Relaxed structures from a DFT study of these cases:
- Al on Ga's site with added F near the interface of amorphous SiO2 on amorphous InGaZnO4 (model 2)
- Al on Ga's site near the interface of amorphous SiO2 on amorphous InGaZnO4 (model 2)

They can include metastable forms and reference structures, such as a clean host or a free molecule. Learned potentials proposed many of the starting structures, and made any amorphous part.

A periodic cell (AlFGa19In20O150Si35Zn20, charge -1), relaxed in r2SCAN:
246
Lattice="11 0 0 0 11 0 0 0 26.7144" pbc="T T T"
O 7.033 1.486 0.129
In 8.404 5.877 0.122
In 0.015 9.025 0.074
Zn 9.038 1.141 0.233
O 3.486 9.042 0.169
O 7.232 4.013 0.505
Zn 10.748 3.513 0.615
O 6.703 7.028 0.764
O 6.797 9.623 0.969
O 9.764 10.523 1.001
Ga 2.554 10.515 1.141
O 9.711 7.753 1.248
Zn 2.666 7.539 1.266
Zn 6.071 0.45 1.453
O 3.947 6.178 1.669
O 4.235 0.03 1.84
O 9.552 2.414 1.782
Zn 2.421 2.476 1.826
O 1.418 9.158 1.817
O 1.061 4.01 2.039
O 9.06 5.304 2.093
O 1.595 0.821 2.189
In 8.483 9.192 2.253
Zn 10.686 6.527 2.362
Zn 10.525 0.701 2.482
In 7.853 3.413 2.517
In 5.697 6.647 2.584
O 1.475 6.79 2.922
O 6.562 1.83 3.055
O 3.598 3.262 3.061
In 2.831 5.181 3.176
O 7.458 7.612 3.455
Ga 4.477 10.199 3.495
O 8.843 10.812 3.506
O 6.722 5.031 3.631
Ga 1.583 8.546 3.637
O 3.485 8.664 3.662
In 0.02 3.538 3.778
Ga 8.453 5.941 3.827
O 6.285 10.162 3.84
Zn 4.768 2.273 4.245
O 0.036 1.57 4.276
Ga 7.265 0.687 4.404
Zn 1.802 0.787 4.359
O 9.086 3.981 4.367
O 4.418 6.241 4.382
O 10.049 6.665 4.389
O 3.691 0.459 4.569
O 0.81 9.932 4.623
O 1.463 4.642 5.066
Zn 6.945 8.664 5.153
Zn 9.931 10.849 5.179
Ga 5.692 5.162 5.338
Ga 3.682 7.66 5.433
O 1.768 7.741 5.537
O 8.515 1.21 5.719
O 5.875 1.4 5.739
O 4.479 3.762 5.679
O 5.012 8.913 5.914
O 8.573 9.32 6.009
In 0.228 6.314 6.09
O 6.616 6.729 6.139
O 2.228 1.871 6.228
Ga 2.684 3.658 6.152
In 8.967 3.189 6.363
O 7.038 4.232 6.382
Ga 1.096 9.46 6.473
In 4.485 10.971 6.522
O 10.967 10.94 6.931
O 3.937 6.625 7.022
O 9.539 5.279 7.067
Zn 6.056 2.725 7.193
O 2.723 9.842 7.232
Ga 7.737 5.796 7.296
Ga 0.83 1.478 7.391
O 10.757 2.962 7.448
Zn 8.06 0.394 7.457
Zn 5.502 7.75 7.501
O 10.875 8.312 7.467
Al 9.127 8.769 7.548
F 6.371 10.457 7.542
O 2.687 4.098 7.935
O 7.978 2.268 8.134
O 1.024 6.088 8.176
O 8.281 7.403 8.292
Ga 2.931 5.934 8.371
O 4.282 0.673 8.557
Zn 10.938 4.51 8.589
Zn 3.272 2.477 8.835
O 8.624 9.991 8.753
O 5.387 3.074 8.963
O 7.172 5.279 9.048
O 1.58 1.43 9.082
Ga 0.66 7.8 9.218
O 5.324 8.541 9.192
In 3.513 9.703 9.158
O 2.562 7.709 9.534
Ga 8.575 2.732 9.794
O 4.117 5.7 9.827
Ga 8.697 6.208 9.794
Ga 5.641 4.646 9.89
O 0.585 9.57 10.024
Zn 9.943 10.576 10.04
O 9.474 4.409 10.126
In 7.104 9.012 10.142
O 9.907 1.519 10.209
O 10.321 7.085 10.252
In 5.257 1.341 10.353
Ga 0.649 2.02 10.518
O 3.669 2.63 10.816
O 1.028 3.815 10.877
O 7.326 2.198 11.08
Ga 3.701 7.086 11.106
O 7.856 7.183 11.138
O 3.53 10.594 11.052
O 6.149 10.637 11.205
O 8.764 9.775 11.498
Ga 2.752 3.924 11.635
O 5.905 4.761 11.727
In 1.597 10.138 11.74
Zn 10.572 4.713 11.889
O 5.254 7.83 11.951
O 0.899 1.108 12.09
O 2.958 5.698 12.232
In 9.651 7.974 12.228
O 2.684 8.279 12.25
In 7.659 0.434 12.368
Zn 6.909 3.412 12.655
In 6.688 6.44 12.742
In 4.41 9.627 12.743
O 10.752 6.319 12.864
Zn 1.456 7.048 13.13
O 0.295 9.081 13.291
O 2.643 3.411 13.416
O 6.197 1.844 13.465
O 8.082 4.755 13.514
O 10.345 3.482 13.605
O 8.966 0.739 13.84
O 8.163 7.602 13.818
O 2.443 10.503 13.797
In 0.97 2.131 13.863
In 3.481 5.095 14.236
O 5.606 10.484 14.166
O 5.308 6.194 14.426
Si 1.131 9.867 14.471
Si 9.175 4.118 14.561
Si 5.626 0.999 14.731
O 0.165 0.083 14.991
Si 9.522 0.005 15.13
O 2.169 6.504 15.064
O 4.174 1.549 15.223
Si 8.167 8.126 15.346
O 8.961 9.518 15.343
O 8.29 3.059 15.424
O 4.032 8.231 15.592
O 1.649 2.484 15.717
O 9.852 5.03 15.748
Si 5.308 7.233 15.701
O 1.44 8.925 15.743
O 6.603 8.156 15.798
O 6.606 1.159 16.033
Si 2.522 7.77 16.028
Si 3.176 2.43 16.118
O 3.886 4.003 16.148
O 9.197 0.819 16.483
Si 7.986 1.881 16.48
O 8.869 7.254 16.497
O 5.098 6.24 16.969
Si 9.394 5.85 17.071
Si 4.651 4.759 17.424
O 2.553 7.519 17.612
O 3.177 1.974 17.658
O 5.914 3.902 17.867
O 8.229 5.088 17.9
O 7.972 2.442 17.997
O 10.549 6.178 18.16
O 0.763 0.797 18.398
Si 7.398 3.851 18.519
O 3.635 4.843 18.652
Si 2.033 1.788 18.776
Si 2.579 7.929 19.176
O 1.409 3.196 19.268
O 9.878 9.791 19.254
O 2.998 9.466 19.431
Si 10.871 0.067 19.556
Si 10.857 6.56 19.713
O 1.13 7.548 19.761
O 2.912 1.092 19.951
O 3.647 7.058 20.001
O 7.372 3.895 20.131
Si 3.804 5.467 20.147
O 9.948 1.159 20.341
O 9.696 7.444 20.441
O 0.139 5.162 20.505
Si 2.579 10.615 20.51
Si 9.3 9.011 20.607
O 0.981 10.521 20.617
Si 1.27 4.002 20.668
O 5.269 5.27 20.724
O 2.666 4.752 21.034
O 7.71 9.075 20.973
Si 6.493 4.462 21.379
Si 9.405 0.618 21.782
O 0.999 2.882 21.8
O 9.841 10.008 21.825
O 7.779 0.571 21.856
O 3.227 10.488 21.951
O 5.843 3.254 22.23
Si 7.256 10.05 22.228
O 7.338 5.47 22.285
O 5.669 9.883 22.347
O 10.043 1.539 22.937
Si 4.404 10.615 23.033
Si 0.465 2.284 23.201
O 4.882 1.112 23.386
O 9.628 5.065 23.423
O 8.752 7.466 23.376
Si 8.25 5.926 23.546
Si 5.305 2.646 23.613
O 7.889 9.824 23.709
O 1.388 1.236 24.041
O 3.949 3.369 24.186
O 0.449 3.505 24.235
O 0.968 6.018 24.288
Si 8.862 8.72 24.406
O 3.838 9.92 24.363
Si 10.782 4.932 24.524
O 6.474 2.86 24.724
O 3.254 7.352 24.828
O 10.33 9.154 24.841
O 7.562 5.696 24.957
Si 2.083 6.381 25.407
Si 3.99 8.694 25.4
O 5.585 8.441 25.483
Si 1.224 1.271 25.677
Si 3.474 3.519 25.73
O 8.134 8.307 25.817
O 2.767 4.958 25.919
O 10.237 4.937 26.07
O 10.796 1.835 26.192
O 2.395 2.363 26.264
O 1.552 10.813 26.28
Si 6.399 2.928 26.352
O 1.314 7.147 26.601
Si 6.722 8.405 26.604
O 4.785 3.174 26.658

A periodic cell (AlFGa19In20O150Si35Zn20, charge -1), relaxed in r2SCAN:
246
Lattice="11 0 0 0 11 0 0 0 26.7144" pbc="T T T"
In 8.393 5.771 0.089
In 0.055 8.983 0.055
Zn 9.011 1.066 0.215
O 6.957 1.382 0.184
O 3.526 9.033 0.161
O 7.23 3.913 0.505
Zn 10.678 3.456 0.628
O 6.705 6.918 0.716
O 6.829 9.498 0.94
O 9.786 10.474 0.958
O 9.762 7.694 1.227
Ga 2.586 10.491 1.18
Zn 5.919 0.206 1.259
Zn 2.721 7.561 1.297
O 9.482 2.322 1.731
Zn 2.305 2.544 1.746
O 3.986 6.168 1.662
O 1.4 9.166 1.807
O 0.951 4.052 2.046
O 9.063 5.219 2.05
O 4.246 10.883 1.984
O 1.598 0.836 2.148
In 8.562 9.161 2.204
Zn 10.752 6.406 2.261
Zn 10.533 0.718 2.469
In 7.854 3.357 2.537
In 5.727 6.648 2.574
O 1.495 6.794 2.907
O 3.53 3.287 2.955
In 2.845 5.206 3.175
O 6.538 1.886 3.255
O 7.55 7.564 3.377
O 3.46 8.588 3.545
O 8.903 10.815 3.452
O 6.734 5.029 3.615
Ga 1.562 8.553 3.62
Ga 8.496 5.882 3.775
Ga 4.547 10.069 3.754
In 0.052 3.611 3.887
O 6.395 10.082 3.905
Zn 4.774 2.313 4.052
Zn 1.861 0.791 4.225
O 0.114 1.613 4.272
O 10.148 6.45 4.327
Ga 7.343 0.629 4.375
O 9.057 3.909 4.371
O 4.421 6.229 4.397
O 3.779 0.595 4.501
O 0.93 9.994 4.628
O 1.565 4.63 5.079
Zn 7.295 8.636 5.089
Zn 9.992 10.865 5.175
Ga 5.726 5.179 5.31
Ga 3.601 7.647 5.401
O 1.703 7.763 5.549
O 4.568 3.662 5.578
O 8.532 1.176 5.704
O 9.06 9.097 5.784
O 4.622 9.153 5.769
Ga 2.777 3.636 6.141
In 0.186 6.367 6.144
O 6.642 6.841 6.06
O 5.997 1.146 6.227
O 2.383 1.823 6.348
In 8.939 3.183 6.389
O 7.014 4.311 6.419
Ga 1.068 9.489 6.507
In 4.15 0.193 6.565
F 6.835 9.593 6.934
O 10.974 10.99 6.939
O 3.976 6.725 7.02
O 9.508 5.315 7.084
Zn 6.004 2.817 7.241
Ga 7.712 5.911 7.29
Zn 5.494 8.033 7.307
Zn 7.631 0.46 7.361
Ga 0.86 1.499 7.409
O 10.827 3.022 7.352
O 2.585 9.98 7.403
Al 9.134 8.873 7.504
O 10.902 8.36 7.567
O 2.844 4.147 7.892
O 7.971 2.315 8.136
O 1.053 6.083 8.178
O 8.324 7.492 8.301
Ga 2.972 5.988 8.354
Zn 10.914 4.532 8.576
O 8.541 10.143 8.649
O 4.408 0.645 8.652
Zn 3.311 2.542 8.896
O 5.39 3.123 9.039
O 7.159 5.375 9.038
O 1.615 1.516 9.1
O 5.364 8.652 9.105
In 3.548 9.725 9.227
Ga 0.669 7.833 9.258
O 2.564 7.743 9.562
Ga 8.581 2.747 9.796
O 4.108 5.739 9.847
Ga 8.711 6.249 9.78
Ga 5.654 4.724 9.903
Zn 9.916 10.627 9.929
O 9.468 4.431 10.109
In 7.119 9.03 10.112
O 0.529 9.587 10.093
O 9.936 1.558 10.18
O 10.354 7.056 10.281
In 5.265 1.385 10.457
Ga 0.664 2.051 10.546
O 3.65 2.64 10.877
O 1.027 3.849 10.9
O 7.354 2.208 11.101
Ga 3.667 7.099 11.136
O 7.865 7.212 11.136
O 3.51 10.623 11.113
O 6.149 10.639 11.235
O 8.777 9.797 11.432
Ga 2.738 3.948 11.675
O 5.924 4.788 11.739
In 1.572 10.163 11.779
Zn 10.568 4.765 11.878
O 5.237 7.849 11.934
O 0.888 1.139 12.119
In 9.656 8.008 12.216
O 2.949 5.717 12.264
O 2.662 8.293 12.285
In 7.684 0.428 12.36
Zn 6.919 3.43 12.673
In 6.687 6.476 12.741
In 4.4 9.635 12.768
O 10.727 6.346 12.897
Zn 1.431 7.072 13.173
O 0.28 9.098 13.336
O 6.188 1.847 13.45
O 2.628 3.438 13.456
O 8.075 4.785 13.533
O 10.334 3.497 13.598
O 8.967 0.721 13.849
O 8.149 7.652 13.812
O 2.434 10.517 13.831
In 0.955 2.157 13.891
O 5.593 10.489 14.191
In 3.479 5.12 14.263
O 5.305 6.224 14.433
Si 1.127 9.883 14.51
Si 9.173 4.132 14.562
Si 5.618 1.012 14.727
O 0.163 0.1 15.027
O 2.16 6.524 15.084
Si 9.522 0.006 15.151
O 4.168 1.573 15.215
O 8.284 3.064 15.413
Si 8.167 8.135 15.354
O 8.972 9.52 15.384
O 4.03 8.246 15.62
O 1.64 2.493 15.747
Si 5.308 7.25 15.718
O 9.864 5.016 15.762
O 6.606 8.168 15.82
O 1.439 8.941 15.784
O 6.596 1.178 16.029
Si 3.174 2.439 16.125
Si 2.521 7.783 16.053
O 3.879 4.015 16.164
O 9.187 0.83 16.492
Si 7.978 1.892 16.475
O 8.868 7.237 16.485
O 5.096 6.249 16.98
Si 9.401 5.846 17.076
Si 4.651 4.767 17.435
O 2.555 7.5 17.632
O 3.191 1.964 17.661
O 5.918 3.912 17.864
O 8.238 5.091 17.917
O 7.971 2.448 17.992
O 10.561 6.178 18.158
O 0.771 0.785 18.4
Si 7.4 3.852 18.519
O 3.641 4.838 18.668
Si 2.044 1.773 18.777
Si 2.585 7.91 19.195
O 1.42 3.181 19.268
O 9.889 9.774 19.251
O 3.001 9.45 19.433
Si 10.876 0.054 19.555
Si 10.864 6.541 19.716
O 1.141 7.523 19.785
O 2.92 1.075 19.953
O 3.658 7.046 20.023
O 7.365 3.87 20.129
Si 3.805 5.454 20.167
O 9.946 1.139 20.344
O 9.7 7.425 20.438
O 0.134 5.137 20.501
Si 2.582 10.598 20.51
Si 9.309 8.992 20.601
O 0.984 10.51 20.619
Si 1.27 3.981 20.669
O 5.263 5.241 20.753
O 2.659 4.741 21.046
O 7.718 9.055 20.965
Si 6.503 4.44 21.383
Si 9.413 0.594 21.788
O 1.004 2.853 21.795
O 9.848 9.984 21.824
O 7.788 0.542 21.877
O 3.227 10.452 21.951
Si 7.267 10.017 22.228
O 5.88 3.237 22.26
O 7.373 5.456 22.252
O 5.679 9.856 22.339
O 10.054 1.515 22.94
Si 4.412 10.584 23.021
Si 0.483 2.252 23.2
O 4.874 1.087 23.36
O 9.656 5.01 23.41
O 8.801 7.415 23.36
Si 8.282 5.88 23.522
Si 5.315 2.607 23.621
O 7.896 9.762 23.707
O 1.398 1.196 24.038
O 3.963 3.34 24.191
O 0.49 3.474 24.234
O 0.972 5.996 24.312
Si 8.892 8.668 24.39
O 3.866 9.894 24.361
Si 10.802 4.89 24.522
O 6.471 2.762 24.755
O 3.255 7.33 24.822
O 10.35 9.126 24.828
O 7.569 5.629 24.917
Si 2.098 6.357 25.423
Si 4.009 8.662 25.391
O 5.602 8.377 25.454
Si 1.222 1.231 25.675
Si 3.472 3.491 25.728
O 8.163 8.215 25.789
O 2.789 4.938 25.925
O 10.24 4.885 26.06
O 10.786 1.784 26.178
O 2.369 2.357 26.26
O 1.595 10.791 26.289
Si 6.367 2.837 26.38
O 1.354 7.121 26.63
Si 6.747 8.292 26.562
O 4.763 3.118 26.67

A periodic cell (AlFGa19In20O150Si35Zn20, charge +1), relaxed in r2SCAN:
246
Lattice="11 0 0 0 11 0 0 0 26.7144" pbc="T T T"
In 8.367 5.792 0.077
In 10.965 9.057 0.083
O 6.968 1.46 0.156
O 3.483 9.078 0.169
Zn 8.999 1.171 0.25
O 7.229 3.958 0.527
Zn 10.699 3.523 0.612
O 6.714 6.934 0.786
O 6.777 9.5 0.948
Zn 5.867 0.189 0.969
O 9.711 10.567 1.042
Ga 2.521 10.538 1.124
Zn 2.635 7.587 1.252
O 9.714 7.828 1.311
Zn 2.344 2.577 1.707
O 3.955 6.284 1.699
O 4.216 0.048 1.812
O 9.527 2.424 1.83
O 1.402 9.21 1.846
O 0.996 4.095 2.006
O 9.044 5.347 2.093
O 1.604 0.878 2.178
Zn 10.698 6.542 2.314
In 8.472 9.224 2.299
Zn 10.542 0.729 2.463
In 7.859 3.468 2.573
In 5.707 6.717 2.623
O 1.464 6.849 2.929
O 3.497 3.334 2.987
In 2.826 5.266 3.17
O 6.575 2.014 3.337
O 7.452 7.686 3.546
Ga 4.544 10.262 3.477
O 8.9 10.767 3.629
O 6.731 5.105 3.656
Ga 1.557 8.604 3.654
In 0.028 3.611 3.768
Ga 8.469 6.015 3.831
O 3.461 8.798 3.766
O 6.332 10.179 3.852
Zn 4.792 2.398 4.031
Zn 1.905 0.851 4.232
O 0.136 1.65 4.285
Ga 7.319 0.696 4.417
O 9.124 4.094 4.401
O 4.415 6.308 4.417
O 10.045 6.761 4.412
O 3.826 0.627 4.486
O 0.8 10.036 4.659
O 1.523 4.662 5.048
Zn 10.072 0.172 5.186
Ga 5.7 5.205 5.334
Zn 6.9 8.735 5.257
Ga 3.653 7.741 5.472
O 1.708 7.774 5.522
O 4.561 3.689 5.586
O 8.575 1.336 5.662
O 4.995 9.011 6.02
Ga 2.771 3.681 6.1
In 0.215 6.288 6.065
O 6.07 1.044 6.173
O 2.365 1.854 6.198
O 6.607 6.776 6.197
In 8.96 3.278 6.377
O 6.995 4.268 6.415
Ga 0.999 9.441 6.449
In 4.251 0.048 6.499
O 8.151 9.589 6.603
O 3.901 6.615 6.998
O 10.983 0.048 7.074
Zn 6.072 2.733 7.207
O 9.474 5.373 7.154
O 2.63 9.784 7.167
Zn 7.67 0.434 7.308
Ga 0.913 1.662 7.288
O 10.873 3.139 7.269
Ga 7.659 5.806 7.386
Zn 5.448 7.736 7.526
O 10.76 8.349 7.465
Al 9.035 8.75 7.842
O 2.772 4.062 7.897
O 8.079 2.308 8.092
O 1.024 6.075 8.089
Ga 2.958 5.889 8.384
O 4.134 0.592 8.532
O 8.106 7.427 8.485
Zn 10.878 4.562 8.595
Zn 3.32 2.465 8.869
O 5.428 2.946 8.989
F 6.784 10.948 9.047
O 1.502 1.462 9.053
O 7.185 5.185 9.126
Zn 10.754 10.985 9.121
Ga 0.697 7.734 9.165
O 5.132 8.57 9.159
In 3.271 9.667 9.152
O 9.197 9.824 9.317
O 2.562 7.514 9.544
Ga 8.605 2.688 9.782
O 4.187 5.617 9.82
O 1.011 9.599 9.781
Ga 8.693 6.149 9.854
Ga 5.659 4.499 9.961
O 10.003 1.536 10.132
O 9.529 4.389 10.154
O 10.347 7.096 10.217
In 5.281 1.09 10.27
In 6.714 8.78 10.408
Ga 0.685 2.124 10.569
O 8.726 9.607 10.698
O 3.727 2.549 10.815
O 1.123 3.881 10.887
O 3.602 10.553 11.048
O 7.361 2.2 11.091
Ga 3.737 7.022 11.089
O 7.911 7.078 11.251
O 6.128 10.506 11.544
Ga 2.861 3.876 11.648
In 1.636 10.168 11.718
O 5.894 4.699 11.797
Zn 10.618 4.647 11.944
O 5.332 7.793 11.896
O 0.968 1.137 12.078
In 9.73 7.88 12.184
O 2.732 8.245 12.238
In 7.672 0.532 12.339
O 3.061 5.655 12.258
Zn 6.889 3.368 12.73
In 6.742 6.356 12.831
In 4.402 9.606 12.829
O 10.846 6.279 12.865
Zn 1.582 6.927 13.118
O 0.237 9.157 13.135
O 2.694 3.359 13.415
O 6.253 1.763 13.533
O 8.139 4.744 13.516
O 10.354 3.401 13.602
O 9.091 0.454 13.684
O 8.209 7.712 13.769
O 2.432 10.459 13.765
In 1.031 2.09 13.897
In 3.555 5.005 14.276
O 5.515 10.417 14.326
O 5.351 6.162 14.444
Si 1.107 9.808 14.4
Si 9.201 4.06 14.575
Si 5.618 0.942 14.805
O 0.206 0.028 15.002
O 2.219 6.399 15.061
Si 9.563 10.936 15.116
O 4.179 1.556 15.249
Si 8.2 8.109 15.347
O 8.234 3.01 15.356
O 9.015 9.479 15.476
O 4.031 8.183 15.555
O 1.39 8.773 15.591
O 1.666 2.491 15.744
Si 5.325 7.214 15.717
O 9.9 4.906 15.787
O 6.63 8.125 15.778
Si 2.524 7.7 15.995
O 6.61 1.112 16.092
Si 3.187 2.413 16.171
O 3.912 3.977 16.182
O 9.235 0.861 16.38
O 8.881 7.133 16.407
Si 7.986 1.867 16.474
O 5.107 6.228 16.982
Si 9.425 5.783 17.076
Si 4.674 4.744 17.454
O 2.536 7.546 17.587
O 3.176 1.944 17.7
O 5.94 3.881 17.873
O 8.254 5.057 17.921
O 8.017 2.43 17.984
O 10.564 6.175 18.153
O 0.748 0.795 18.422
Si 7.421 3.821 18.534
O 3.639 4.822 18.659
Si 2.02 1.776 18.815
Si 2.574 7.932 19.164
O 1.406 3.196 19.28
O 9.851 9.795 19.264
O 2.987 9.468 19.436
Si 10.853 0.06 19.576
Si 10.856 6.56 19.712
O 1.131 7.543 19.752
O 2.883 1.083 20.001
O 3.652 7.055 19.968
O 7.372 3.851 20.142
Si 3.8 5.467 20.148
O 9.933 1.151 20.368
O 9.69 7.441 20.435
O 0.127 5.164 20.509
Si 2.554 10.595 20.532
Si 9.284 9.003 20.614
O 0.956 10.493 20.631
Si 1.264 4.011 20.674
O 5.269 5.26 20.711
O 2.658 4.767 21.041
O 7.693 9.06 20.981
Si 6.489 4.455 21.369
Si 9.391 0.606 21.806
O 0.989 2.895 21.812
O 9.816 9.993 21.847
O 7.768 0.556 21.901
O 3.182 10.45 21.985
O 7.341 5.481 22.248
Si 7.234 10.031 22.232
O 5.84 3.268 22.25
O 5.644 9.895 22.33
O 10.032 1.536 22.956
Si 4.385 10.618 23.026
Si 0.453 2.286 23.199
O 4.834 1.125 23.377
O 9.602 5.001 23.418
O 8.8 7.42 23.387
Si 8.242 5.894 23.522
Si 5.276 2.65 23.611
O 7.828 9.753 23.726
O 1.369 1.234 24.05
O 3.926 3.388 24.192
O 0.457 3.496 24.259
O 0.919 6.028 24.303
Si 8.85 8.685 24.399
O 3.884 9.938 24.396
Si 10.759 4.913 24.515
O 6.433 2.83 24.749
O 3.191 7.375 24.834
O 7.52 5.651 24.919
O 10.284 9.198 24.864
Si 2.032 6.398 25.418
Si 3.975 8.684 25.398
O 5.555 8.341 25.502
Si 1.183 1.285 25.672
Si 3.442 3.546 25.724
O 8.137 8.202 25.811
O 2.734 4.982 25.939
O 10.208 4.93 26.065
O 10.76 1.843 26.218
O 2.358 2.384 26.273
O 1.504 10.829 26.292
Si 6.348 2.919 26.367
O 1.272 7.168 26.623
Si 6.723 8.275 26.581
O 4.743 3.192 26.676

A periodic cell (AlFGa19In20O150Si35Zn20, charge +1), relaxed in r2SCAN:
246
Lattice="11 0 0 0 11 0 0 0 26.7144" pbc="T T T"
In 8.488 5.837 0.077
O 3.582 9.06 0.138
O 7.054 1.486 0.194
Zn 9.079 1.143 0.251
Zn 10.783 3.538 0.52
O 7.282 3.994 0.527
O 6.751 6.925 0.69
O 6.832 9.485 0.902
Zn 5.978 0.195 1.005
O 9.834 10.509 0.994
O 9.8 7.703 1.13
Ga 2.629 10.524 1.09
Zn 2.707 7.578 1.222
O 3.974 6.224 1.648
O 9.63 2.474 1.74
Zn 2.398 2.591 1.651
O 4.314 0.039 1.817
O 1.499 9.197 1.804
O 1.062 4.126 1.945
O 1.734 0.871 2.13
O 9.123 5.311 2.092
In 8.573 9.111 2.121
Zn 10.71 0.748 2.326
Zn 10.77 6.537 2.301
In 7.923 3.419 2.542
In 5.753 6.61 2.515
O 1.526 6.872 2.943
O 3.505 3.338 2.971
O 8.607 0.371 3.173
In 2.848 5.263 3.161
O 6.566 2.112 3.43
O 7.496 7.631 3.367
Ga 4.612 10.289 3.495
O 6.783 5.073 3.622
Ga 1.692 8.638 3.633
In 0.032 3.605 3.659
O 3.602 8.768 3.713
Ga 8.514 5.965 3.804
O 9.305 10.174 3.789
O 6.391 10.219 3.926
Zn 4.785 2.454 4.024
O 0.195 1.636 4.135
Zn 1.986 0.872 4.27
O 10.095 6.731 4.347
O 9.156 4.012 4.393
O 4.475 6.269 4.378
O 3.922 0.657 4.535
Ga 7.257 0.803 4.547
O 1.068 10.066 4.66
O 1.542 4.611 5.016
Zn 6.802 8.582 4.987
Zn 10.263 0.233 5.165
Ga 5.755 5.172 5.314
Ga 3.757 7.716 5.444
O 1.83 7.8 5.532
O 4.58 3.668 5.623
O 8.675 1.241 5.744
In 0.326 6.288 5.971
O 5.062 9.008 6.003
Ga 2.757 3.607 6.103
O 6.723 6.79 6.065
F 8.472 9.104 6.133
O 6.215 1.01 6.311
O 2.305 1.811 6.26
In 9.055 3.266 6.423
O 7.071 4.275 6.386
In 4.348 0.059 6.544
Ga 1.132 9.482 6.494
O 0.024 10.988 6.947
O 9.599 5.329 7.004
O 4.103 6.621 6.979
Zn 6.106 2.807 7.269
Ga 7.818 5.876 7.274
O 2.732 9.874 7.286
Zn 7.9 0.564 7.462
Ga 0.876 1.522 7.46
O 10.871 3.063 7.525
Zn 5.634 7.741 7.499
O 10.872 8.411 7.55
Al 9.129 8.804 7.708
O 2.822 4.056 7.881
O 1.253 6.166 7.908
O 8.016 2.392 8.178
Ga 3.059 5.887 8.265
O 8.325 7.418 8.369
O 4.414 0.636 8.61
Zn 0.045 4.689 8.603
O 8.453 10.144 8.62
Zn 3.293 2.457 8.879
O 5.385 3.103 9.019
O 7.103 5.365 8.973
O 5.422 8.764 9.032
O 1.631 1.348 9.127
Ga 0.616 7.625 9.205
In 3.541 9.718 9.196
O 2.479 7.816 9.63
O 4.143 5.809 9.785
O 10.509 6.243 9.778
Ga 8.529 2.621 9.918
Ga 5.636 4.699 9.894
Ga 8.651 6.027 9.856
O 9.913 1.42 10.123
Zn 9.64 10.527 10.139
In 5.258 1.398 10.438
Ga 0.627 1.945 10.535
In 6.817 8.848 10.503
O 10.983 9.061 10.471
O 9.055 4.259 10.562
O 3.626 2.637 10.84
O 0.946 3.759 10.844
O 7.254 2.004 11.146
Ga 3.625 7.085 11.146
O 3.285 10.543 11.058
O 7.995 7.127 11.189
O 5.863 10.613 11.373
O 8.468 9.768 11.58
Ga 2.646 3.894 11.653
O 5.952 4.763 11.706
In 1.428 10.003 11.754
Zn 10.465 4.68 11.899
O 5.301 7.856 11.851
O 0.809 1.027 12.111
O 2.943 5.662 12.217
In 9.635 8.101 12.301
O 2.703 8.243 12.374
In 7.379 0.333 12.625
Zn 6.982 3.398 12.616
O 10.758 6.409 12.642
In 6.734 6.382 12.793
In 4.282 9.7 12.799
Zn 1.416 7.032 13.227
O 2.561 3.406 13.427
O 0.274 9.071 13.403
O 6.124 1.968 13.565
O 10.329 3.493 13.631
O 8.05 4.741 13.592
O 8.162 7.604 13.842
O 2.413 10.516 13.826
O 8.921 0.689 13.857
In 0.916 2.096 13.885
O 5.632 10.571 14.15
In 3.446 5.075 14.251
O 5.258 6.233 14.377
Si 9.168 4.104 14.614
Si 1.125 9.895 14.552
Si 5.571 1.075 14.806
O 0.137 0.11 15.03
O 2.144 6.514 15.086
Si 9.49 10.995 15.168
O 4.088 1.525 15.258
Si 8.148 8.118 15.38
O 8.974 9.489 15.359
O 8.324 3.029 15.483
O 4.007 8.251 15.577
O 1.598 2.511 15.734
Si 5.28 7.248 15.679
O 9.859 5.057 15.752
O 6.571 8.178 15.771
O 1.435 8.948 15.812
O 6.553 1.201 16.096
Si 3.118 2.446 16.149
O 3.868 4.003 16.149
Si 2.514 7.779 16.063
O 9.139 0.769 16.53
Si 7.964 1.87 16.542
O 8.816 7.239 16.533
O 5.084 6.237 16.927
Si 9.401 5.853 17.094
Si 4.652 4.763 17.423
O 2.581 7.516 17.637
O 3.154 1.994 17.681
O 5.93 3.92 17.851
O 8.262 5.064 17.919
O 7.961 2.425 18.052
O 10.57 6.206 18.153
O 0.748 0.807 18.4
Si 7.402 3.852 18.536
O 3.65 4.855 18.658
Si 2.007 1.802 18.796
Si 2.591 7.939 19.203
O 9.867 9.801 19.244
O 1.384 3.218 19.258
O 3.007 9.479 19.451
Si 10.86 0.072 19.556
Si 10.863 6.579 19.713
O 1.137 7.562 19.774
O 2.885 1.111 19.972
O 3.657 7.064 20.024
O 7.375 3.912 20.14
Si 3.804 5.472 20.16
O 9.941 1.163 20.35
O 9.689 7.452 20.428
O 0.126 5.18 20.507
Si 2.564 10.627 20.519
Si 9.291 9.015 20.59
O 0.967 10.519 20.617
Si 1.256 4.021 20.657
O 5.256 5.257 20.758
O 7.699 9.08 20.948
O 2.654 4.76 21.033
Si 6.51 4.483 21.384
Si 9.402 0.615 21.786
O 0.986 2.891 21.783
O 9.825 10.002 21.825
O 7.778 0.574 21.875
O 3.201 10.514 21.972
Si 7.247 10.048 22.201
O 5.923 3.26 22.257
O 7.36 5.513 22.262
O 5.657 9.899 22.304
O 10.054 1.525 22.949
Si 4.412 10.637 23.007
Si 0.476 2.275 23.175
O 8.848 7.45 23.349
O 4.903 1.123 23.39
O 9.668 5.036 23.367
Si 8.303 5.922 23.506
Si 5.358 2.644 23.614
O 7.857 9.777 23.69
O 1.42 1.23 24.007
O 4.011 3.397 24.177
O 0.486 3.486 24.233
O 1.007 6.018 24.245
Si 8.901 8.722 24.349
O 3.894 9.945 24.365
Si 10.825 4.926 24.46
O 6.51 2.82 24.759
O 3.273 7.364 24.784
O 10.342 9.23 24.799
O 7.625 5.674 24.923
Si 4.036 8.686 25.349
Si 2.115 6.387 25.364
O 5.621 8.366 25.409
Si 1.266 1.264 25.631
Si 3.518 3.545 25.703
O 8.196 8.256 25.767
O 2.799 4.975 25.907
O 10.295 4.957 26.015
O 10.846 1.806 26.197
O 2.432 2.376 26.23
O 1.609 10.81 26.247
Si 6.421 2.935 26.375
Si 6.767 8.277 26.505
O 1.364 7.174 26.564
O 4.808 3.193 26.671
In 0.088 9.028 26.704
